Relaxed structures: Fm-3m SrO(100) on Fd-3m C(110)

2 cells of SrO(100) on 3 of C(110), with [011] along [001]; the film is strained by +3.7% and −2.2% in the plane and −0.2% along its normal. The learned potential PET-MAD placed the film on the substrate, for up to three pairs of terminations. DFT then relaxed up to 6 Å on each side of the interface, with the rest of the substrate held and the rest of the film rigid, and the same atoms of each slab alone.

The interface (66 C, 6 H, 14 O and 14 Sr atoms), relaxed in r2SCAN+rVV10:
100
Lattice="0 3.5588 0 -7.5494 0 0 0 0 44.8" pbc="T T F"
H -5.034 1.197 6.611
H -2.518 1.197 6.611
H -0.001 1.197 6.611
H -6.292 3.25 6.612
H -3.775 3.25 6.612
H -1.259 3.25 6.612
C -5.033 1.797 7.523
C -2.517 1.797 7.523
C 0 1.797 7.523
C -6.291 2.65 7.523
C -3.775 2.65 7.523
C -1.258 2.65 7.523
C -6.292 0.003 8.751
C -3.775 0.003 8.751
C -1.259 0.003 8.751
C -5.033 0.886 8.752
C -2.517 0.886 8.752
C 0 0.886 8.752
C -5.033 1.778 10.007
C -2.516 1.778 10.007
C 0 1.778 10.007
C -6.292 2.669 10.007
C -3.775 2.669 10.007
C -1.259 2.669 10.007
C -6.291 0 11.261
C -3.775 0 11.261
C -1.258 0 11.261
C -5.033 0.89 11.261
C -2.517 0.89 11.261
C 0 0.89 11.261
C -5.033 1.779 12.52
C -2.517 1.779 12.52
C 0 1.779 12.52
C -6.291 2.669 12.52
C -3.775 2.669 12.52
C -1.258 2.669 12.52
C -6.291 0 13.778
C -3.775 0 13.778
C -1.258 0 13.778
C -5.033 0.89 13.778
C -2.517 0.89 13.778
C 0 0.89 13.778
C -5.033 1.779 15.036
C -2.517 1.779 15.036
C 0 1.779 15.036
C -6.291 2.669 15.036
C -3.775 2.669 15.036
C -1.258 2.669 15.036
C -6.291 0 16.294
C -3.775 0 16.294
C -1.258 0 16.294
C -5.033 0.89 16.294
C -2.517 0.89 16.294
C 0 0.89 16.294
C -5.033 1.783 17.546
C -2.517 1.782 17.548
C 0 1.781 17.549
C -6.291 2.666 17.548
C -3.775 2.666 17.548
C -1.258 2.665 17.547
C -6.29 0.035 18.838
C -3.776 0.036 18.837
C -1.257 0.034 18.839
C -5.033 0.857 18.837
C -2.515 0.857 18.836
C 0 0.857 18.837
C -5.036 1.878 19.902
C -2.521 1.879 19.913
C 0 1.878 19.914
C -6.295 2.565 19.897
C -3.777 2.565 19.896
C -1.26 2.567 19.894
Sr -6.923 1.947 22.869
Sr -3.15 1.946 22.869
O -5.037 0.199 22.97
O -1.262 0.168 22.964
Sr -5.036 0.173 25.433
Sr -1.262 0.168 25.431
O -6.924 1.953 25.41
O -3.148 1.953 25.41
O -5.036 0.174 27.986
O -1.261 0.174 27.986
Sr -6.923 1.953 27.986
Sr -3.149 1.953 27.986
Sr -5.036 0.174 30.554
Sr -1.261 0.174 30.554
O -6.923 1.953 30.554
O -3.149 1.953 30.554
O -5.036 0.174 33.122
O -1.261 0.174 33.122
Sr -6.923 1.953 33.122
Sr -3.149 1.953 33.122
Sr -5.036 0.176 35.69
Sr -1.261 0.176 35.69
O -6.926 1.955 35.692
O -3.151 1.955 35.692
O -5.037 0.169 38.159
O -1.263 0.169 38.159
Sr -6.924 1.953 38.226
Sr -3.15 1.953 38.226

The strained slab of Fm-3m SrO(100) alone (14 O and 14 Sr atoms), relaxed in r2SCAN+rVV10:
28
Lattice="0 3.5588 0 -7.5494 0 0 0 0 28.8" pbc="T T F"
Sr -6.923 1.963 6.743
Sr -3.148 1.963 6.743
O -5.035 0.182 6.799
O -1.261 0.182 6.799
O -6.923 1.963 9.249
O -3.148 1.963 9.249
Sr -5.035 0.184 9.274
Sr -1.261 0.184 9.274
O -5.035 0.184 11.832
O -1.26 0.184 11.832
Sr -6.922 1.963 11.832
Sr -3.147 1.963 11.832
Sr -5.035 0.184 14.4
Sr -1.26 0.184 14.4
O -6.922 1.963 14.4
O -3.147 1.963 14.4
O -5.035 0.184 16.968
O -1.26 0.184 16.968
Sr -6.922 1.963 16.968
Sr -3.147 1.963 16.968
Sr -5.034 0.186 19.537
Sr -1.26 0.186 19.537
O -6.924 1.965 19.538
O -3.15 1.965 19.538
O -5.036 0.179 22.005
O -1.261 0.179 22.005
Sr -6.923 1.963 22.072
Sr -3.148 1.963 22.072
